Relaxed surfaces of CsHf3Sc9In8Se24 (R-3m)

Miller indices refer to the conventional cell with roughly a = 7.7 Å, c = 72.3 Å. A slab's termination, or an adsorbate's site, needn't be the most stable one. Unless it was free, the lattice is the bulk crystal's, which may come from another functional.

A (0001) slab (2 Cs, 6 Hf, 16 In, 18 Sc and 48 Se atoms), relaxed in r2SCAN+rVV10:
90
Lattice="7.707 0 0 0 13.3489 0 0 0 40.4859" pbc="T T F"
Cs 0 13.345 8.439
Se 1.961 1.13 11.046
Se 5.746 1.13 11.046
Se 0 4.428 11.023
Se 3.854 4.412 11
Se 1.904 7.801 10.994
Se 5.803 7.801 10.994
Se 0 11.097 11.039
Se 3.854 11.146 11.032
Hf 3.854 2.273 12.446
Sc 1.914 5.557 12.425
Sc 5.793 5.557 12.425
Hf 0 8.853 12.393
Sc 3.854 8.91 12.431
Sc 0 2.258 12.491
Sc 1.952 12.22 12.498
Sc 5.755 12.22 12.498
Se 0 0 14.098
Se 3.854 0.044 14.109
Se 1.958 3.334 14.098
Se 5.749 3.334 14.098
Se 0 6.699 14.074
Se 3.854 6.675 14.062
Se 1.897 9.98 14.086
Se 5.81 9.98 14.086
In 1.961 7.76 16.23
In 5.746 7.76 16.23
In 3.854 11.11 16.185
In 1.891 1.101 16.29
In 5.816 1.101 16.29
In 0 4.47 16.264
In 3.854 4.506 16.27
In 0 11.145 16.265
Se 0 0.003 18.714
Se 3.854 0.037 18.697
Se 1.955 3.327 18.709
Se 5.752 3.327 18.709
Se 0 6.702 18.713
Se 3.854 6.672 18.728
Se 1.899 9.99 18.7
Se 5.808 9.99 18.7
Sc 0 2.225 20.243
Hf 3.854 2.225 20.243
Hf 0 8.899 20.243
Sc 3.854 8.899 20.243
Sc 1.928 12.229 20.233
Sc 5.779 12.229 20.233
Sc 1.928 5.57 20.253
Sc 5.779 5.57 20.253
Se 1.955 1.123 21.777
Se 5.752 1.123 21.777
Se 0 4.447 21.772
Se 3.854 4.413 21.789
Se 1.899 7.809 21.785
Se 5.808 7.809 21.785
Se 0 11.096 21.773
Se 3.854 11.127 21.758
In 1.891 3.348 24.196
In 5.816 3.348 24.196
In 0 6.654 24.22
In 0 13.329 24.222
In 3.854 13.292 24.216
In 3.854 6.689 24.301
In 1.961 10.039 24.256
In 5.746 10.039 24.256
Se 1.958 1.115 26.388
Se 5.749 1.115 26.388
Se 0 4.45 26.388
Se 3.854 4.406 26.377
Se 1.897 7.818 26.4
Se 5.81 7.818 26.4
Se 0 11.1 26.412
Se 3.854 11.124 26.423
Sc 0 2.191 27.995
Hf 3.854 2.177 28.04
Sc 1.952 5.579 27.988
Sc 5.755 5.579 27.988
Hf 0 8.946 28.093
Sc 3.854 8.889 28.054
Sc 1.914 12.241 28.061
Sc 5.793 12.241 28.061
Se 1.961 3.32 29.44
Se 5.746 3.32 29.44
Se 0 6.702 29.446
Se 0 0.022 29.463
Se 3.854 0.037 29.486
Se 3.854 6.652 29.454
Se 1.904 9.998 29.492
Se 5.803 9.998 29.492
Cs 0 4.453 32.047

A (01-15) slab (2 Cs, 6 Hf, 16 In, 18 Sc and 48 Se atoms), relaxed in r2SCAN+rVV10 with the first 43 atoms held:
90
Lattice="7.707 0 0 3.8535 26.5488 0 0 0 30.7799" pbc="T T F"
In 7.707 18.07 12.53
In 3.854 18.027 12.554
Se 1.899 11.629 13.25
Se 5.808 11.629 13.25
Se 3.854 14.88 13.508
Se 7.707 14.881 13.543
Se 3.854 6.041 14.329
Se 7.707 6.066 14.302
In 1.961 8.477 14.25
In 5.746 8.477 14.25
Sc 1.905 4.1 14.672
Sc 5.802 4.1 14.672
Se 3.854 22.814 14.682
Se 7.707 22.795 14.71
Sc 3.854 12.566 14.89
Hf 7.707 12.566 14.89
Se 3.854 2.317 15.098
Se 7.707 2.336 15.07
Sc 5.802 21.031 15.107
Sc 9.612 21.031 15.107
In 5.746 16.654 15.529
In 9.668 16.654 15.529
Se 3.854 19.09 15.45
Se 7.707 19.065 15.478
Se 7.707 10.251 16.236
Se 3.854 10.251 16.272
Se 5.808 13.503 16.53
Se 9.606 13.503 16.53
In 3.854 7.104 17.226
In 7.707 7.061 17.25
Se 1.957 4.646 17.38
Se 5.75 4.646 17.38
Hf 3.854 2.671 17.675
Sc 7.707 2.717 17.669
Se 5.809 21.395 17.757
Se 9.605 21.395 17.757
Sc 1.927 11.167 17.92
Sc 5.78 11.167 17.92
Cs 3.854 24.442 17.92
Se 1.956 0.94 18.083
Se 5.751 0.94 18.083
Sc 3.854 19.617 18.171
Hf 7.707 19.664 18.165
In 1.918 11.659 8.101
In 5.789 11.659 8.101
Se 7.707 9.158 8.337
Se 3.854 9.223 8.459
Se 3.854 5.533 8.904
Sc 1.941 7.323 8.904
Sc 5.766 7.323 8.904
Se 7.707 5.486 8.976
Se 3.854 13.016 10.238
Se 7.707 13.21 10.185
In 7.707 9.977 11.184
In 3.854 9.998 11.287
Se 5.756 23.782 11.262
Se 9.658 23.782 11.262
Se 1.887 7.488 11.467
Se 5.82 7.488 11.467
Sc 3.854 5.527 11.608
Hf 7.707 5.456 11.604
Sc 5.776 13.786 11.902
Sc 9.638 13.786 11.902
Se 1.913 3.737 11.963
Se 5.794 3.737 11.963
Cs 3.854 0.297 12.154
Sc 7.707 22.323 12.173
Hf 3.854 22.403 12.183
Se 5.742 20.368 12.391
Se 9.672 20.368 12.391
Se 5.816 17.679 18.332
Se 9.598 17.679 18.332
In 3.854 15.357 18.631
In 7.707 15.277 18.761
Se 1.966 8.848 19.314
Se 5.741 8.848 19.314
Se 3.854 12.236 19.645
Se 7.707 12.182 19.608
Se 7.707 19.834 20.739
Se 3.854 19.796 20.814
Sc 7.707 9.91 20.883
Hf 3.854 9.996 20.871
Sc 5.762 17.96 20.922
Sc 9.652 17.96 20.922
Se 3.854 16.141 21.377
Se 7.707 16.233 21.52
In 5.835 13.343 21.879
In 9.579 13.343 21.879
Se 1.967 10.406 22.576
Se 5.74 10.406 22.576

A (01-15) slab (3 Cs, 9 Hf, 24 In, 27 Sc and 72 Se atoms), relaxed in r2SCAN+rVV10 with the first 41 atoms held:
135
Lattice="7.707 0 0 3.8535 26.5488 0 0 0 36.8402" pbc="T T F"
Se 7.707 10.251 16.236
Se 3.854 10.251 16.272
Se 5.808 13.503 16.53
Se 9.606 13.503 16.53
In 3.854 7.104 17.226
In 7.707 7.061 17.25
Se 1.957 4.646 17.38
Se 5.75 4.646 17.38
Hf 3.854 2.671 17.675
Sc 7.707 2.717 17.669
Se 5.809 21.395 17.757
Se 9.605 21.395 17.757
Sc 1.927 11.167 17.92
Sc 5.78 11.167 17.92
Cs 3.854 24.442 17.92
Se 1.956 0.94 18.083
Se 5.751 0.94 18.083
Sc 3.854 19.617 18.171
Hf 7.707 19.664 18.165
Se 5.811 17.689 18.46
Se 9.603 17.689 18.46
In 7.707 15.231 18.614
In 3.854 15.274 18.59
Se 1.955 8.832 19.31
Se 5.752 8.832 19.31
Se 3.854 12.084 19.604
Se 7.707 12.083 19.568
In 1.892 5.68 20.311
In 5.815 5.68 20.311
Se 7.707 3.245 20.39
Se 3.854 3.27 20.362
Sc 1.948 1.303 20.733
Sc 5.759 1.303 20.733
Se 7.707 20.017 20.742
Se 3.854 19.999 20.77
Hf 3.854 9.769 20.95
Sc 7.707 9.769 20.95
Se 7.707 26.088 21.13
Sc 5.759 18.235 21.168
Sc 9.655 18.235 21.168
Se 3.854 26.07 21.158
In 1.921 11.489 8.024
In 5.786 11.489 8.024
Se 7.707 9.067 8.391
Se 3.854 9.114 8.501
Se 3.854 5.438 8.899
Sc 1.942 7.234 8.938
Sc 5.765 7.234 8.938
Se 7.707 5.397 8.964
Se 3.854 12.744 10.219
Se 7.707 12.897 10.17
In 7.707 9.889 11.268
In 3.854 9.864 11.358
Se 5.752 24.042 11.373
Se 9.662 24.042 11.373
Se 1.889 7.387 11.505
Se 5.818 7.387 11.505
Sc 3.854 5.427 11.587
Hf 7.707 5.371 11.581
Sc 5.774 13.541 11.873
Sc 9.64 13.541 11.873
Cs 3.854 0.491 11.981
Se 1.906 3.643 11.952
Se 5.801 3.643 11.952
Sc 7.707 22.571 12.25
Se 5.74 20.599 12.342
Se 9.674 20.599 12.342
Hf 3.854 22.644 12.262
In 7.707 18.418 12.518
In 3.854 18.369 12.563
Se 3.854 14.762 13.318
Se 1.894 11.458 13.377
Se 5.813 11.458 13.377
Se 7.707 14.742 13.39
Se 3.854 5.927 14.277
Se 7.707 5.948 14.26
In 1.968 8.353 14.386
In 5.739 8.353 14.386
Sc 1.903 4.019 14.653
Sc 5.804 4.019 14.653
Se 3.854 22.906 14.768
Se 7.707 22.865 14.793
Sc 3.854 12.543 14.926
Hf 7.707 12.548 14.934
Se 3.854 2.256 15.096
Se 7.707 2.264 15.065
Sc 5.806 21.043 15.11
Sc 9.608 21.043 15.11
In 5.746 16.554 15.435
In 9.669 16.554 15.435
Se 3.854 19.115 15.398
Se 7.707 19.087 15.417
Se 3.854 16.32 21.541
Se 7.707 16.328 21.523
In 5.817 13.756 21.604
In 9.597 13.756 21.604
Se 3.854 7.457 22.295
Se 7.707 7.48 22.335
Se 1.96 10.7 22.56
Se 5.747 10.7 22.56
In 3.854 4.192 23.414
In 7.707 4.249 23.358
Se 1.884 1.893 23.47
Se 5.823 1.893 23.47
Hf 3.854 26.427 23.665
Sc 7.707 26.509 23.677
Se 5.767 18.731 23.811
Se 9.647 18.731 23.811
Cs 7.707 22.044 23.809
Sc 1.939 8.374 23.926
Sc 5.768 8.374 23.926
Sc 7.707 16.964 24.246
Hf 3.854 17.027 24.255
Se 5.737 15.011 24.385
Se 9.677 15.011 24.385
Se 5.755 25.025 24.567
Se 9.659 25.025 24.567
In 7.707 12.722 24.678
In 3.854 12.645 24.863
Se 1.886 6.078 25.372
Se 5.821 6.078 25.372
Se 3.854 9.415 25.612
Se 7.707 9.48 25.647
Se 3.854 17.154 26.818
Sc 3.854 7.165 26.917
Hf 7.707 7.26 26.897
Se 7.707 17.106 26.892
Sc 5.801 15.271 26.97
Sc 9.613 15.271 26.97
Se 7.707 13.433 27.393
Se 3.854 13.546 27.578
In 1.984 10.569 27.859
In 5.723 10.569 27.859
Se 1.885 7.684 28.608
Se 5.822 7.684 28.608

A (10-14) slab (2 Cs, 6 Hf, 16 In, 18 Sc and 48 Se atoms), relaxed in r2SCAN+rVV10 with the first 45 atoms held:
90
Lattice="7.707 0 0 0 25.6961 0 0 0 29.8792" pbc="T T F"
Se 1.956 1.333 12.309
Se 5.751 1.333 12.309
Se 0 23.769 12.31
Se 3.854 23.77 12.347
In 1.961 13.108 12.709
In 5.746 13.108 12.709
Sc 3.854 9.145 12.939
Se 0 15.767 12.858
Se 3.854 15.792 12.883
Hf 0 9.116 12.976
Sc 1.927 17.606 13.399
Sc 5.78 17.606 13.399
Hf 3.854 0.399 13.822
Sc 0 0.37 13.859
Se 0 19.419 13.916
Se 3.854 19.445 13.94
In 1.892 22.103 14.089
In 5.815 22.103 14.089
Se 1.898 8.182 14.489
Se 5.809 8.182 14.489
Se 0 11.441 14.451
Se 3.854 11.443 14.489
Se 0 2.479 15.426
Se 3.854 2.472 15.393
Se 1.957 24.908 15.428
Se 5.75 24.908 15.428
In 0 14.23 15.831
In 3.854 14.243 15.784
Se 1.955 16.939 16.034
Se 5.752 16.939 16.034
Sc 1.905 10.313 16.104
Sc 5.802 10.313 16.104
Cs 3.854 5.913 16.53
Sc 0 18.761 16.53
Hf 3.854 18.761 16.53
Sc 1.905 1.513 16.955
Sc 5.802 1.513 16.955
Se 1.955 20.584 17.026
Se 5.752 20.584 17.026
In 0 23.293 17.228
In 3.854 23.28 17.276
Se 0 9.348 17.633
Se 1.957 12.615 17.632
Se 5.75 12.615 17.632
Se 3.854 9.355 17.666
Se 0 8.714 8.171
Se 3.854 9.125 8.235
In 0 11.389 9
Se 3.854 24.453 9.002
Se 0 0.033 9.171
In 3.854 11.7 9.34
Se 1.896 14.776 9.616
Se 5.811 14.776 9.616
Sc 1.976 8.27 9.861
Sc 5.731 8.27 9.861
In 3.854 21.869 10.023
Cs 0 3.613 10.367
Hf 0 16.299 10.403
Sc 3.854 16.329 10.366
Se 1.896 18.24 10.726
Se 5.811 18.24 10.726
Sc 1.852 24.96 10.722
Sc 5.855 24.96 10.722
In 0 20.378 10.97
Se 3.854 7.031 11.293
Se 0 7.089 11.384
Se 1.875 10.399 11.387
Se 5.832 10.399 11.387
Se 0 0.247 18.633
Se 3.854 0.294 18.573
Se 1.882 3.615 18.608
Se 5.825 3.615 18.608
In 1.887 15.87 18.92
In 5.82 15.87 18.92
Sc 0 11.386 19.211
Hf 3.854 11.366 19.231
Se 0 18.199 19.24
Se 3.854 18.153 19.165
Sc 1.914 20.171 19.563
Sc 5.793 20.171 19.563
Hf 0 2.374 20.04
Sc 3.854 2.448 20.048
Se 0 21.832 20.097
Se 3.854 21.711 20.274
In 1.996 24.72 20.769
In 5.711 24.72 20.769
Se 1.965 11.177 20.866
Se 5.742 11.177 20.866
Se 1.889 1.777 21.718
Se 5.818 1.777 21.718

A (11-29) slab (3 Cs, 9 Hf, 24 In, 27 Sc and 72 Se atoms), relaxed in r2SCAN+rVV10 with the first 57 atoms held:
135
Lattice="13.3489 0 0 -2.2248 26.7346 0 0 0 29.5358" pbc="T T F"
Se 4.45 4.974 12.683
Se 11.157 4.979 12.685
Se 0 23.108 12.832
Se 6.642 23.122 12.839
Se 2.225 14.516 12.985
Se 8.935 14.526 12.99
Se 5.58 1.364 13.122
Se 12.254 1.39 13.067
Se 5.546 19.528 13.221
Se -1.129 19.504 13.271
Se 3.354 10.912 13.426
Se 10.028 10.937 13.374
Sc 10.024 2.838 13.819
Sc 3.35 2.856 13.781
Cs 8.899 7.535 13.911
In 0.04 16.48 13.927
In 6.674 16.454 13.915
Sc 1.112 20.902 13.911
Sc 7.787 20.902 13.911
In 2.185 25.325 13.895
In 8.899 25.351 13.908
Sc 1.1 12.214 14.042
Sc 7.775 12.232 14.003
Se 7.77 4.133 14.449
Se 1.096 4.158 14.397
Se 3.353 22.301 14.551
Se 10.028 22.277 14.601
Se -1.13 13.706 14.7
Se 8.864 0.544 14.832
Se 2.225 0.554 14.837
Se 5.544 13.68 14.755
Se 2.225 18.697 14.99
Se 8.932 18.683 14.983
Se 0 10.096 15.139
Se 6.641 10.091 15.137
Sc -0.025 2.014 15.537
Hf 6.674 2.05 15.554
In 3.317 15.662 15.633
Sc 4.45 20.069 15.648
Hf 11.124 20.069 15.648
In -1.092 24.506 15.601
Hf 4.45 11.354 15.743
In 9.992 15.632 15.696
In 5.582 24.476 15.664
Sc 11.149 11.39 15.76
Se 4.483 3.313 16.16
Se 11.124 3.308 16.158
Se 6.674 21.442 16.307
Se -0.032 21.456 16.313
Se 8.899 12.85 16.46
Se 2.26 12.86 16.465
Se 3.355 26.459 16.542
Se 10.029 26.432 16.597
Se 5.546 17.837 16.746
Se -1.129 17.862 16.696
Se 3.354 9.271 16.848
Se 10.028 9.246 16.9
Se 0.039 14.096 8.173
Sc 11.144 14.611 9.155
Se 8.952 15.999 9.267
Se 5.477 3.325 9.585
Se -0.95 21.408 9.691
Se 5.659 21.408 9.745
Se 3.328 12.869 9.858
Se 10.008 12.475 10.008
In 3.335 15.829 10.047
In 4.533 0.732 10.213
In 11.089 2.999 10.337
In -0.122 18.836 10.396
In 6.566 18.756 10.439
Sc 0.989 13.741 10.519
Sc 3.279 4.26 10.567
Se 1.042 5.553 10.551
Cs 2.227 9.187 10.566
Sc 7.87 13.997 10.689
Sc 1.186 22.388 10.706
Sc 7.828 22.464 10.688
Se 9.872 23.997 11.048
Se 3.25 23.908 11.099
Se 8.759 2.247 11.329
Se 2.124 2.138 11.397
Se -1.128 15.301 11.425
Se 5.717 15.411 11.362
Se 2.308 20.234 11.522
Se 8.94 20.328 11.486
Se 6.715 11.794 11.632
Se -0.07 11.64 11.696
In 9.866 17.209 11.725
In -1.376 25.965 12.01
Sc 6.558 3.496 12.059
Hf 4.452 21.805 12.081
Sc 11.12 21.833 12.06
In 5.645 26.277 12.122
Hf 0.04 3.814 12.16
Sc 4.478 13.101 12.191
Hf 11.135 13.017 12.312
Sc 3.335 1.206 17.208
Sc 10.012 1.156 17.305
In 0.275 15.114 17.263
Cs 1.987 6.038 17.425
Sc 1.155 10.452 17.375
In 6.646 14.575 17.366
Sc 7.82 10.758 17.504
Sc 1.081 19.203 17.462
Sc 7.809 19.155 17.474
In 2.281 23.853 17.76
Se 7.738 2.444 17.887
Se 1.132 2.604 17.92
Se 9.968 20.721 18.029
Se 3.312 20.706 18.092
Se 5.609 11.922 18.201
Se 12.264 12.2 18.156
Se 6.533 25.556 18.239
Se -0.064 25.675 18.184
Se 9.037 17.011 18.506
Se 2.407 17.02 18.772
Hf 4.405 18.579 18.826
Sc 6.573 0.229 18.873
Hf 11.222 10.055 18.937
Sc 11.043 18.553 18.871
Hf 0.1 0.55 19.01
In 3.522 13.779 19.062
In 5.804 22.233 19.142
Se 0.035 8.812 19.187
In -0.98 22.127 19.165
In 9.848 13.595 19.347
In 8.965 25.046 19.369
Se 4.503 1.755 19.576
Se 11.118 1.258 19.717
Se -0.139 19.524 19.85
Se 6.476 19.442 19.944
Se 9.061 10.865 20.025
Se 3.233 24.924 20.225
Sc 1.106 26.405 20.381
Se 1.046 0.296 21.341

A (11-29) slab (5 Cs, 15 Hf, 40 In, 45 Sc and 120 Se atoms), relaxed in r2SCAN+rVV10 with the first 57 atoms held:
225
Lattice="13.3489 0 0 -2.2248 26.7346 0 0 0 36.485" pbc="T T F"
Se 4.483 3.313 16.16
Se 11.124 3.308 16.158
Se 6.674 21.442 16.307
Se -0.032 21.456 16.313
Se 8.899 12.85 16.46
Se 2.26 12.86 16.465
Se 3.355 26.459 16.542
Se 10.029 26.432 16.597
Se 5.546 17.837 16.746
Se -1.129 17.862 16.696
Se 3.354 9.271 16.848
Se 10.028 9.246 16.9
Sc 3.35 1.172 17.294
Sc 10.024 1.19 17.255
Cs 2.225 5.869 17.386
In 0 14.788 17.389
In 6.714 14.814 17.402
Sc 1.112 19.236 17.386
Sc 7.787 19.236 17.386
In 2.225 23.684 17.382
In 8.859 23.658 17.37
Sc 7.775 10.548 17.516
Sc 1.1 10.566 17.478
Se 1.096 2.467 17.923
Se 7.77 2.492 17.871
Se 10.028 20.635 18.026
Se 3.353 20.611 18.076
Se 5.544 12.04 18.174
Se 12.219 12.014 18.23
Se -0.035 25.612 18.307
Se 6.674 25.622 18.312
Se 2.257 17.016 18.458
Se 8.899 17.031 18.465
Se -0.033 8.425 18.612
Se 6.674 8.43 18.614
Sc 6.65 0.348 19.012
Hf 0 0.383 19.029
In 9.992 13.996 19.108
Hf 4.45 18.403 19.123
Sc 11.124 18.403 19.123
In -1.092 22.81 19.138
In 5.582 22.84 19.076
Sc 4.474 9.724 19.234
Hf 11.124 9.688 19.217
In 3.317 13.966 19.17
Se 4.45 1.642 19.632
Se 11.157 1.646 19.635
Se 0 19.775 19.781
Se 6.642 19.79 19.788
Se 2.225 11.184 19.935
Se 8.935 11.194 19.939
Se 10.029 24.792 20.016
Se 3.355 24.766 20.072
Se -1.129 16.171 20.221
Se 5.546 16.195 20.17
Se 10.028 7.604 20.323
Se 3.354 7.579 20.375
Se 0.022 14.09 8.177
Sc 11.13 14.547 9.196
Se 8.964 15.982 9.337
Se 5.459 3.41 9.621
Se -0.951 21.258 9.685
Se 5.641 21.296 9.735
Se 3.324 12.824 9.839
In 3.369 15.741 9.845
Se 9.98 12.416 10.045
In 4.531 0.817 10.205
In 11.154 3.008 10.194
In 6.6 18.583 10.389
In -0.103 18.682 10.43
Cs 2.278 9.202 10.528
Sc 0.964 13.668 10.521
Se 1.112 5.65 10.625
Sc 3.343 4.38 10.718
Sc 7.78 22.33 10.735
Sc 7.887 13.968 10.775
Sc 1.134 22.272 10.753
Se 9.857 23.832 10.895
Se 3.239 23.775 10.999
Se 8.772 2.283 11.325
Se 5.713 15.4 11.348
Se 2.141 2.222 11.43
Se -1.154 15.196 11.462
Se 8.917 20.206 11.526
Se 6.691 11.778 11.614
Se 2.299 20.134 11.554
Se -0.076 11.573 11.702
In 9.907 17.065 11.81
Hf 4.457 21.664 12.039
Sc 11.117 21.703 12.002
Sc 6.519 3.46 12.092
In 5.696 26.419 12.124
Sc 4.482 13.11 12.181
Hf 0.11 3.917 12.255
In -1.209 26.305 12.284
Hf 11.111 12.89 12.361
Se 11.144 4.969 12.455
Se 12.276 1.56 12.934
Se 4.506 5.031 12.856
Se 2.192 14.542 12.867
Se -0.037 23.028 12.883
Se 6.609 23.04 12.908
Se 5.522 1.292 13.107
Se 8.965 14.444 13.096
Se 5.548 19.442 13.204
Se -1.135 19.46 13.265
Se 9.983 10.817 13.445
Se 3.364 10.922 13.402
In 9.003 24.868 13.392
In 2.261 24.835 13.514
Sc 10.006 2.889 13.763
Sc 3.33 2.798 13.881
In 6.632 16.444 13.868
In 0.088 16.539 13.906
Sc 1.116 12.218 14.04
Sc 7.735 12.162 14.021
Sc 1.124 20.784 13.981
Sc 7.775 20.78 13.968
Cs 8.989 7.437 14.059
Se 7.718 4.126 14.391
Se 1.138 4.252 14.517
Se 3.37 22.226 14.51
Se 10.026 22.225 14.539
Se -1.121 13.645 14.727
Se 2.192 0.577 14.841
Se 8.862 0.579 14.82
Se 5.544 13.628 14.777
Se 2.237 18.64 15.02
Se 8.955 18.64 15.014
Se 0.011 10.08 15.15
Se 6.622 10.027 15.152
Sc -0.059 1.985 15.544
In 3.306 15.647 15.453
Hf 6.694 1.999 15.58
Sc 4.465 20.033 15.629
Hf 11.12 20.062 15.632
In -1.14 24.588 15.62
Hf 4.442 11.357 15.7
In 10.008 15.773 15.701
In 5.575 24.595 15.665
Sc 11.151 11.385 15.76
Cs 8.905 4.224 20.66
Sc 1.125 26.273 20.722
In 6.689 12.915 20.806
In 0.098 13.083 20.778
Sc 1.116 17.597 20.84
In 2.158 21.907 20.791
Sc 7.803 26.243 20.79
Sc 1.151 8.904 20.939
Sc 7.737 8.923 20.922
Sc 7.769 17.613 20.862
In 8.891 22.049 20.956
Se 1.079 0.831 21.356
Se 7.79 0.855 21.395
Se 3.317 19.02 21.471
Se 10.011 19.002 21.53
Se 12.257 10.375 21.643
Se 5.525 10.276 21.737
Se -0.017 24.022 21.782
Se 6.627 23.987 21.776
Se -0.015 6.703 21.973
Se 2.215 15.418 22.049
Se 8.911 15.419 22.008
Se 6.721 6.696 22.148
Sc 4.466 16.896 22.488
Hf 11.113 16.868 22.509
In -1.13 21.204 22.524
Sc 11.06 25.418 22.482
Hf 4.482 25.518 22.498
Sc 11.211 8.122 22.565
In 5.609 21.142 22.625
Hf 4.448 7.848 22.789
Se 4.499 0.091 23.075
In 9.9 12.809 23.077
In 3.201 12.861 23.074
Se 8.871 26.672 23.151
Se -0.031 18.171 23.287
Se 6.684 18.172 23.307
Se 3.289 23.184 23.383
Se 8.935 9.569 23.455
Se 10.026 5.874 23.632
Se 2.261 9.338 23.564
Se -1.085 14.616 23.605
Se 5.576 14.579 23.564
Se 10.04 23.061 23.632
Se 3.337 5.858 23.887
In 0.198 11.451 24.069
Sc 1.116 24.71 24.138
Cs 1.983 2.641 24.297
Sc 1.076 7 24.259
In 6.626 11.113 24.292
Sc 7.763 24.536 24.279
Sc 7.902 7.406 24.408
Sc 1.072 15.993 24.498
Sc 7.817 15.958 24.481
In 2.239 20.601 24.58
Se 9.984 17.498 24.941
Se 5.509 25.831 24.869
Se -1.126 26.018 24.892
Se 3.341 17.508 24.975
Se 12.277 8.757 25.064
Se -0.061 22.392 25.079
Se 5.643 8.501 25.173
Se 6.509 22.199 25.174
Se 9.044 13.838 25.607
Hf 11.192 6.579 25.713
Hf 4.459 15.38 25.664
Sc 4.308 23.611 25.732
Se 2.438 13.872 25.771
Sc 11.104 15.352 25.778
In 3.648 10.433 25.934
Se -0.036 5.3 26.011
Hf 11.227 23.957 25.97
In -1.019 18.946 26.113
In 5.745 19.072 26.188
In 9.882 10.105 26.305
In 8.924 21.688 26.424
Se 2.28 25.145 26.519
Se 8.879 24.613 26.701
Se -0.144 16.342 26.84
Se 9.096 7.38 26.912
Se 6.473 16.191 26.885
Se 3.214 21.539 27.078
Sc 1.106 23.047 27.287
Se -1.17 23.62 28.292

A (01-12) slab (2 Cs, 6 Hf, 16 In, 18 Sc and 48 Se atoms), relaxed in r2SCAN+rVV10 with the first 53 atoms held:
90
Lattice="7.707 0 0 0 24.5131 0 0 0 32.0658" pbc="T T F"
Se 1.899 23.403 12.497
Se 5.808 23.403 12.497
Sc 3.854 5.221 12.576
Hf 0 5.264 12.559
Sc 1.905 13.833 13.022
Sc 5.802 13.833 13.022
Se 0 20.18 13.017
Se 3.854 20.189 13.051
Se 1.896 3.423 13.332
Se 5.811 3.423 13.332
Se 0 12.222 13.843
Se 3.854 12.211 13.875
In 0 1.08 14.089
In 3.854 1.116 14.055
Sc 1.927 21.484 14.422
Sc 5.78 21.484 14.422
In 0 17.34 14.788
In 3.854 17.375 14.754
Se 0 6.244 14.968
Se 3.854 6.233 15
Se 1.957 15.032 15.511
Se 5.75 15.032 15.511
Sc 1.948 4.622 15.821
Sc 5.759 4.622 15.821
Se 0 22.779 15.792
Se 3.854 22.789 15.826
Sc 0 13.234 16.267
Hf 3.854 13.191 16.284
Se 1.955 19.565 16.346
Se 5.752 19.565 16.346
Se 0 2.826 16.633
Se 3.854 2.808 16.666
Se 1.956 11.615 17.108
Se 5.751 11.615 17.108
In 1.892 0.485 17.312
In 5.815 0.485 17.312
Cs 0 8.622 17.703
Sc 0 20.878 17.703
Hf 3.854 20.878 17.703
In 1.892 16.759 18.094
In 5.815 16.759 18.094
Se 1.956 5.629 18.299
Se 5.751 5.629 18.299
Se 3.854 14.436 18.74
Se 0 14.418 18.773
Sc 0 4.009 19.139
Hf 3.854 4.053 19.122
Se 1.955 22.192 19.061
Se 5.752 22.192 19.061
Sc 1.948 12.622 19.585
Sc 5.759 12.622 19.585
Se 0 18.978 19.615
Se 3.854 18.968 19.58
In 3.854 18.26 8.086
In 0 19.431 8.244
Se 1.891 16.181 8.758
Se 5.816 16.181 8.758
Se 1.875 21.115 9.666
Se 5.832 21.115 9.666
Hf 0 14.671 9.91
Sc 3.854 14.673 9.866
Se 1.888 12.939 10.404
Se 5.819 12.939 10.404
Se 1.896 6.394 11.309
Se 5.811 6.394 11.309
In 1.985 18.063 11.305
In 5.722 18.063 11.305
Hf 0 21.989 11.294
Sc 3.854 22.013 11.27
Cs 3.854 9.408 11.699
Se 3.854 15.707 12.207
Se 0 15.766 12.17
Se 1.962 2.138 19.744
Se 5.745 2.138 19.744
Se 0 11.195 20.408
In 0 24.248 20.56
In 3.854 24.275 20.65
Sc 1.92 20.407 20.893
Sc 5.787 20.407 20.893
Se 3.854 11.713 20.97
Se 0 4.666 21.736
Se 3.854 4.692 21.655
Sc 1.912 2.926 22.191
Sc 5.795 2.926 22.191
Se 0 21.621 22.298
Se 3.854 21.479 22.384
Se 0 1.199 23.079
Se 3.854 1.283 23.175
In 1.934 23.401 24.053
In 5.773 23.401 24.053
